Relaxed structures: Im-3m W(110) on R-3m HgIn(11-20)

8 cells of W(110) on 2 of HgIn(11-20), with [001] along [2-201]; the film is strained by +1.8% and −4.3% in the plane and +1.2% along its normal. The learned potential PET-MAD placed the film on the substrate, for up to three pairs of terminations. DFT then relaxed up to 6 Å on each side of the interface, with the rest of the substrate held and the rest of the film rigid, and the same atoms of each slab alone.

The interface (Hg14In14W48), relaxed in r2SCAN+rVV10:
76
Lattice="2.0195 5.7083 0 -7.6127 5.7083 0 0 0 38.4" pbc="T T F"
Hg -0.002 0.009 7.124
Hg -2.799 5.718 7.124
In -3.8 2.861 7.285
In -6.596 8.569 7.285
Hg -1.392 2.863 8.994
In -5.203 5.717 9.032
In -0.387 5.717 9.032
Hg -4.189 8.571 8.994
Hg 0.001 0.002 10.814
In -3.801 2.854 10.82
Hg -2.796 5.71 10.814
In -6.598 8.562 10.82
Hg -1.398 2.854 12.575
In -5.205 5.708 12.575
In -0.389 5.708 12.575
Hg -4.195 8.562 12.575
Hg -2.553 5.169 14.761
Hg 1.442 5.581 14.917
In -1.136 7.76 15.004
In -0.004 2.942 15.126
Hg -5.072 7.156 15.116
In -3.498 9.817 15.247
Hg -1.657 1.574 17.612
Hg -3.453 5.373 17.642
In -0.481 4.404 17.691
In -2.607 8.258 17.73
Hg -4.92 10.65 17.718
In -5.851 7.704 17.814
W -0.393 2.731 20.138
W -2.035 4.883 20.147
W 0.604 5.627 20.146
W -3.71 7.026 20.13
W -4.696 4.192 20.173
W -6.363 6.297 20.217
W -1.037 7.753 20.158
W -5.345 9.188 20.186
W -0.902 1.321 22.374
W -2.549 3.464 22.362
W 0.108 4.175 22.365
W -4.203 5.604 22.377
W -1.543 6.318 22.357
W -5.854 7.749 22.391
W -3.194 8.455 22.368
W -4.847 10.597 22.399
W -0.399 2.75 24.631
W -4.705 4.173 24.633
W -2.047 4.889 24.631
W 0.61 5.604 24.632
W -6.36 6.318 24.64
W -3.697 7.028 24.634
W -1.039 7.743 24.632
W -5.349 9.172 24.639
W -0.902 1.322 26.89
W -2.553 3.462 26.89
W 0.107 4.176 26.89
W -4.204 5.603 26.89
W -1.543 6.316 26.89
W -5.855 7.744 26.89
W -3.194 8.457 26.89
W -4.845 10.598 26.89
W -0.399 2.75 29.139
W -4.71 4.177 29.139
W -2.049 4.89 29.139
W 0.611 5.604 29.139
W -6.361 6.317 29.139
W -3.7 7.031 29.139
W -1.04 7.744 29.139
W -5.351 9.171 29.139
W -0.906 1.322 31.324
W -2.557 3.463 31.324
W 0.104 4.176 31.324
W -4.207 5.604 31.324
W -1.547 6.317 31.324
W -5.858 7.744 31.324
W -3.198 8.458 31.324
W -4.848 10.598 31.324

The strained slab of Im-3m W(110) alone (W48), relaxed in r2SCAN+rVV10:
48
Lattice="2.0195 5.7083 0 -7.6127 5.7083 0 0 0 25.6" pbc="T T F"
W -0.393 2.742 7.244
W -4.704 4.17 7.244
W -2.043 4.883 7.244
W 0.617 5.596 7.244
W -6.355 6.31 7.244
W -3.694 7.024 7.244
W -1.034 7.737 7.244
W -5.345 9.164 7.244
W -0.897 1.315 9.419
W -2.548 3.456 9.419
W 0.112 4.17 9.419
W -4.199 5.597 9.419
W -1.538 6.31 9.419
W -5.85 7.737 9.419
W -3.189 8.451 9.419
W -4.84 10.591 9.419
W -0.392 2.743 11.682
W -4.703 4.17 11.682
W -2.042 4.883 11.682
W 0.618 5.597 11.682
W -6.354 6.31 11.682
W -3.693 7.024 11.682
W -1.033 7.737 11.682
W -5.344 9.165 11.682
W -0.896 1.315 13.933
W -2.547 3.456 13.933
W 0.114 4.17 13.933
W -4.198 5.597 13.933
W -1.537 6.31 13.933
W -5.848 7.737 13.933
W -3.188 8.451 13.933
W -4.839 10.591 13.933
W -0.392 2.743 16.183
W -4.704 4.17 16.183
W -2.043 4.884 16.183
W 0.617 5.598 16.183
W -6.354 6.311 16.183
W -3.694 7.025 16.183
W -1.033 7.738 16.183
W -5.345 9.165 16.183
W -0.9 1.316 18.368
W -2.55 3.457 18.368
W 0.11 4.17 18.368
W -4.201 5.597 18.368
W -1.541 6.311 18.368
W -5.852 7.738 18.368
W -3.191 8.451 18.368
W -4.842 10.592 18.368
